Relaxed structures: Fm-3m ScS(100) on F-43m GaSb(100)

5 cells of ScS(100) on 4 of GaSb(100), with [031] along [01-1]; the film is strained by +5.0% and +5.0% in the plane and −1.5% along its normal. The learned potential PET-MAD placed the film on the substrate, for up to three pairs of terminations. DFT then relaxed up to 6 Å on each side of the interface, with the rest of the substrate held and the rest of the film rigid, and the same atoms of each slab alone.

The interface (32 Ga, 25 S, 32 Sb and 25 Sc atoms), relaxed in r2SCAN+rVV10:
114
Lattice="0 8.6404 0 -8.6404 0 0 0 0 48" pbc="T T F"
Ga -8.632 -0.001 6.521
Ga -4.312 4.32 6.521
Sb -6.141 0 6.636
Sb -2.484 0.003 6.64
Sb -6.805 4.323 6.64
Sb -1.821 4.32 6.636
Ga -6.482 2.159 8.243
Ga -2.161 2.16 8.246
Ga -6.481 6.48 8.246
Ga -2.162 6.48 8.243
Sb -4.321 2.171 9.817
Sb 0 2.151 9.817
Sb -4.32 6.472 9.817
Sb -0.001 6.491 9.817
Ga -4.32 0 11.336
Ga 0 0 11.336
Ga -4.32 4.32 11.336
Ga 0 4.32 11.336
Sb -6.48 0 12.863
Sb -2.16 0 12.863
Sb -6.48 4.32 12.863
Sb -2.16 4.32 12.863
Ga -6.48 2.16 14.391
Ga -2.16 2.16 14.391
Ga -6.48 6.48 14.391
Ga -2.16 6.48 14.391
Sb -4.32 2.16 15.918
Sb 0 2.16 15.918
Sb -4.32 6.48 15.918
Sb 0 6.48 15.918
Ga -4.32 0 17.446
Ga 0 0 17.446
Ga -4.32 4.32 17.446
Ga 0 4.32 17.446
Sb -6.48 0 18.973
Sb -2.16 0 18.973
Sb -6.48 4.32 18.973
Sb -2.16 4.32 18.973
Ga -6.48 2.16 20.5
Ga -2.16 2.16 20.5
Ga -6.48 6.48 20.5
Ga -2.16 6.48 20.5
Sb -4.32 2.16 22.028
Sb 0 2.16 22.028
Sb -4.32 6.48 22.028
Sb 0 6.48 22.028
Ga -4.32 0 23.555
Ga 0 0 23.555
Ga -4.32 4.32 23.555
Ga 0 4.32 23.555
Sb -6.464 0.038 25.062
Sb -2.177 0.016 25.081
Sb -6.498 4.313 25.122
Sb -2.138 4.326 25.078
Ga -2.219 2.174 26.631
Ga -6.415 6.546 26.602
Ga -2.071 6.488 26.62
Ga -6.598 2.129 26.69
Sb -4.243 5.728 28.107
Sb -8.549 7 28.14
Sb -4.412 2.098 28.205
Sb -0.152 2.189 28.263
Ga -3.957 8.199 28.818
Ga -7.672 4.612 28.919
Sc -5.891 4.596 31.044
Sc -2.853 6.539 30.986
Sc -7.961 8.034 31.025
Sc -4.302 1.191 31.123
Sc -0.824 2.796 31.132
S -1.746 0.333 31.152
S -6.874 2.009 31.212
S -3.378 3.788 31.233
S -5.411 7.237 31.18
S -0.153 5.441 31.251
Sc -1.798 0.313 33.696
S -4.359 1.18 33.72
Sc -6.944 2.026 33.73
S -0.875 2.87 33.726
Sc -3.436 3.711 33.743
S -6.082 4.637 33.683
Sc -0.062 5.451 33.743
S -2.663 6.367 33.664
Sc -5.237 7.279 33.712
S -7.84 8.077 33.687
S -1.775 0.309 36.302
Sc -4.367 1.173 36.302
S -6.959 2.037 36.302
Sc -0.911 2.901 36.302
S -3.503 3.765 36.302
Sc -6.095 4.629 36.302
S -0.047 5.493 36.302
Sc -2.639 6.357 36.302
S -5.231 7.221 36.302
Sc -7.823 8.085 36.302
S -4.366 1.171 38.825
S -0.91 2.899 38.825
S -6.094 4.627 38.825
S -2.638 6.355 38.825
S -7.822 8.083 38.825
Sc -1.767 0.311 38.888
Sc -6.951 2.039 38.888
Sc -3.495 3.767 38.888
Sc -0.039 5.495 38.888
Sc -5.223 7.223 38.888
Sc -4.361 1.171 41.266
Sc -0.905 2.9 41.266
Sc -6.089 4.628 41.266
Sc -2.633 6.356 41.266
Sc -7.817 8.084 41.266
S -1.769 0.308 41.525
S -6.953 2.036 41.525
S -3.497 3.764 41.525
S -0.041 5.492 41.525
S -5.225 7.22 41.525

The strained slab of Fm-3m ScS(100) alone (25 S and 25 Sc atoms), relaxed in r2SCAN+rVV10:
50
Lattice="0 8.6404 0 -8.6404 0 0 0 0 24" pbc="T T F"
S -1.758 0.32 6.729
S -6.943 2.048 6.73
S -3.486 3.776 6.729
S -0.03 5.504 6.73
S -5.215 7.232 6.73
Sc -4.349 1.183 7.025
Sc -0.895 2.912 7.025
Sc -6.078 4.639 7.025
Sc -2.622 6.368 7.025
Sc -7.807 8.098 7.025
Sc -1.761 0.322 9.364
Sc -6.942 2.048 9.364
Sc -3.488 3.776 9.364
Sc -0.032 5.505 9.364
Sc -5.212 7.233 9.364
S -4.352 1.185 9.471
S -0.895 2.913 9.471
S -6.08 4.641 9.471
S -2.623 6.369 9.471
S -7.808 8.097 9.471
S -1.761 0.323 12.002
Sc -4.353 1.187 12.002
S -6.945 2.051 12.002
Sc -0.897 2.915 12.002
S -3.489 3.779 12.002
Sc -6.081 4.643 12.002
S -0.033 5.507 12.002
Sc -2.625 6.371 12.002
S -5.217 7.235 12.002
Sc -7.809 8.099 12.002
S -4.352 1.185 14.526
S -0.895 2.913 14.526
S -6.08 4.641 14.526
S -2.624 6.37 14.526
S -7.808 8.098 14.526
Sc -1.753 0.325 14.589
Sc -6.937 2.053 14.589
Sc -3.481 3.781 14.589
Sc -0.025 5.509 14.589
Sc -5.209 7.237 14.589
Sc -4.347 1.186 16.966
Sc -0.891 2.914 16.966
Sc -6.075 4.642 16.966
Sc -2.619 6.37 16.966
Sc -7.803 8.098 16.966
S -1.755 0.322 17.226
S -6.939 2.05 17.226
S -3.483 3.778 17.226
S -0.027 5.506 17.226
S -5.211 7.234 17.226

The interface (32 Ga, 25 S, 32 Sb and 25 Sc atoms), relaxed in r2SCAN+rVV10:
114
Lattice="0 8.6404 0 -8.6404 0 0 0 0 50.4" pbc="T T F"
Sb -2.249 0.001 6.576
Sb -6.569 4.321 6.576
Ga -2.153 1.584 8.564
Ga -6.476 2.728 8.561
Ga -6.473 5.904 8.564
Ga -2.156 7.048 8.561
Sb -8.637 2.159 9.985
Sb -4.316 2.17 9.981
Sb -8.636 6.491 9.981
Sb -4.317 6.479 9.985
Ga -8.618 0.004 11.536
Ga -4.343 0.006 11.525
Ga -4.298 4.324 11.536
Ga -0.023 4.326 11.525
Sb -6.48 0 13.065
Sb -2.16 0 13.065
Sb -6.48 4.32 13.065
Sb -2.16 4.32 13.065
Ga -6.48 2.16 14.592
Ga -2.16 2.16 14.592
Ga -6.48 6.48 14.592
Ga -2.16 6.48 14.592
Sb -4.32 2.16 16.12
Sb 0 2.16 16.12
Sb -4.32 6.48 16.12
Sb 0 6.48 16.12
Ga -4.32 0 17.647
Ga 0 0 17.647
Ga -4.32 4.32 17.647
Ga 0 4.32 17.647
Sb -6.48 0 19.175
Sb -2.16 0 19.175
Sb -6.48 4.32 19.175
Sb -2.16 4.32 19.175
Ga -6.48 2.16 20.702
Ga -2.16 2.16 20.702
Ga -6.48 6.48 20.702
Ga -2.16 6.48 20.702
Sb -4.32 2.16 22.23
Sb 0 2.16 22.23
Sb -4.32 6.48 22.23
Sb 0 6.48 22.23
Ga -4.32 0 23.757
Ga 0 0 23.757
Ga -4.32 4.32 23.757
Ga 0 4.32 23.757
Sb -6.48 0 25.284
Sb -2.16 0 25.284
Sb -6.48 4.32 25.284
Sb -2.16 4.32 25.284
Ga -6.501 2.14 26.776
Ga -2.152 2.172 26.802
Ga -2.18 6.477 26.844
Ga -6.498 6.497 26.879
Sb -8.623 1.987 28.323
Sb -4.345 1.971 28.281
Sb -0.048 6.65 28.446
Sb -4.313 6.742 28.436
Ga -3.933 4.33 29.279
Ga -0.302 4.281 29.552
Ga -0.368 0.079 30.257
Ga -3.753 0.164 30.303
Sb -6.4 0.314 31.073
Sb -2.265 3.507 31.078
Sc -1.987 0.568 32.535
Sc -6.998 1.931 33.431
S -6.307 4.654 33.37
Sc -5.522 7.366 33.379
Sc -3.754 3.899 33.538
Sc -0.368 5.425 33.528
S -2.886 6.457 33.453
S -4.389 1.301 33.579
S -8.214 7.99 33.578
S -0.886 2.78 33.652
S -7.086 2.033 36.049
Sc -6.292 4.664 35.993
Sc -2.811 6.374 36.016
S -5.423 7.25 36.008
Sc -8.012 8.029 36.05
S -1.945 0.318 36.084
Sc -4.516 1.236 36.077
Sc -1.033 2.907 36.109
S -3.671 3.811 36.075
S -0.236 5.476 36.063
Sc -1.946 0.317 38.648
S -4.538 1.181 38.648
Sc -7.13 2.045 38.648
S -1.082 2.909 38.648
Sc -3.674 3.773 38.648
S -6.266 4.637 38.648
Sc -0.218 5.502 38.648
S -2.81 6.365 38.648
Sc -5.402 7.23 38.648
S -7.994 8.094 38.648
S -1.945 0.315 41.171
Sc -4.53 1.183 41.234
S -7.129 2.043 41.171
Sc -1.074 2.911 41.234
S -3.673 3.772 41.171
Sc -6.258 4.639 41.234
S -0.217 5.5 41.171
Sc -2.802 6.368 41.234
S -5.401 7.228 41.171
Sc -7.987 8.096 41.234
Sc -1.94 0.316 43.612
Sc -7.124 2.044 43.612
Sc -3.668 3.772 43.612
Sc -0.212 5.5 43.612
Sc -5.396 7.228 43.612
S -4.532 1.18 43.871
S -1.076 2.908 43.871
S -6.26 4.636 43.871
S -2.804 6.364 43.871
S -7.989 8.092 43.871
